Relaxed point defects in CsThSe2 (P63/mmc)

Each is one defect in a periodic cell, named by the atoms that it adds and removes. Nearby atoms may have rearranged, and its site needn't be the most stable one. Unless it was free, the lattice is the bulk crystal's, which may come from another functional.

One Th vacancy (Cs14Se28Th13), relaxed in r2SCAN+rVV10:
55
Lattice="-8.4871 -7.35 0 10.6088 -3.675 0 0 0 16.9717" pbc="T T T"
Th 4.214 -7.415 0.006
Th 6.436 -3.668 0.006
Th 2.081 -3.617 0.006
Se -2.122 -6.125 1.605
Se -0.127 -9.72 1.687
Se -6.233 -6.055 1.687
Se 2.129 -6.124 1.658
Se 6.361 -6.119 1.658
Se -0.005 -2.6 1.687
Se 4.241 -2.457 1.658
Cs 2.13 -8.615 4.204
Cs 8.517 -4.873 4.204
Cs 2.083 -1.212 4.204
Cs -2.166 -8.539 4.275
Cs -0.009 -4.956 4.275
Cs -4.19 -4.88 4.275
Cs 4.244 -4.9 4.252
Se 0.005 -9.788 6.792
Se -6.358 -6.135 6.792
Se -2.122 -6.125 6.828
Se 2.13 -6.142 6.79
Se 6.376 -6.11 6.79
Se -0.012 -2.452 6.792
Se 4.225 -2.449 6.79
Th -4.246 -7.361 8.497
Th 4.252 -7.358 8.475
Th 0.011 -7.347 8.497
Th -2.13 -3.667 8.497
Th 2.111 -3.678 8.475
Th 6.368 -3.664 8.475
Th 0 0 8.486
Se 4.244 -4.9 10.144
Se -2.103 -8.576 10.182
Se 2.134 -8.573 10.179
Se -4.254 -4.915 10.182
Se -0.008 -4.883 10.182
Se 8.479 -4.89 10.179
Se 2.117 -1.237 10.179
Cs -2.122 -6.125 12.72
Cs 2.131 -6.069 12.697
Cs 6.312 -6.145 12.697
Cs 4.288 -2.486 12.697
Cs 0.038 -9.813 12.767
Cs -6.396 -6.152 12.767
Cs -0.008 -2.41 12.767
Se -2.119 -8.568 15.313
Se 2.127 -8.425 15.285
Se 8.354 -4.97 15.285
Se -4.239 -4.906 15.313
Se -0.008 -4.901 15.313
Se 2.249 -1.305 15.285
Se 4.244 -4.9 15.367
Th -4.315 -7.357 16.966
Th 0.041 -7.408 16.966
Th -2.092 -3.61 16.966

One Se vacancy (Cs14Se27Th14), relaxed in r2SCAN+rVV10:
55
Lattice="-8.4871 -7.35 0 10.6088 -3.675 0 0 0 16.9717" pbc="T T T"
Th 2.127 -11.01 0.006
Th 0.011 -7.362 0.006
Th 4.228 -7.353 0.006
Se -0.016 -9.814 1.696
Se -6.345 -6.131 1.696
Se -2.122 -6.117 1.676
Se 2.117 -6.104 1.696
Se 6.372 -6.129 1.676
Se -0.007 -2.454 1.676
Se 4.244 -2.45 1.685
Cs 2.122 -8.575 4.235
Cs -2.153 -8.545 4.252
Cs -4.214 -4.871 4.262
Cs -0.04 -4.889 4.262
Cs 4.285 -4.888 4.252
Cs 8.498 -4.941 4.262
Cs 2.112 -1.267 4.252
Se -0.018 -9.815 6.704
Se -6.343 -6.133 6.704
Se 2.118 -6.102 6.704
Se -2.103 -6.172 6.922
Se 6.315 -6.118 6.922
Se 4.244 -2.45 6.887
Se 0.031 -2.41 6.922
Th 2.126 -10.774 8.543
Th 0.215 -7.479 8.543
Th 4.024 -7.472 8.543
Th -4.341 -7.296 8.521
Th 2.124 -3.787 8.521
Th -2.122 -3.675 8.485
Th 6.461 -3.617 8.521
Se -2.151 -8.506 10.157
Se -0.041 -4.93 10.173
Se 4.318 -4.909 10.157
Se 8.533 -4.92 10.173
Se -4.249 -4.85 10.173
Se 2.077 -1.285 10.157
Cs 0.023 -9.772 12.687
Cs 2.134 -6.159 12.687
Cs -6.401 -6.119 12.687
Cs 4.244 -2.45 12.739
Cs -2.15 -6.11 12.75
Cs 6.392 -6.108 12.75
Cs 0.001 -2.482 12.75
Se -2.108 -8.577 15.274
Se 2.122 -8.575 15.266
Se -4.263 -4.9 15.281
Se 0.009 -4.917 15.281
Se 4.235 -4.911 15.274
Se 8.497 -4.883 15.281
Se 2.116 -1.212 15.274
Th -4.242 -7.356 16.962
Th -2.122 -3.675 16.953
Th 2.126 -3.67 16.962
Th 6.359 -3.674 16.962
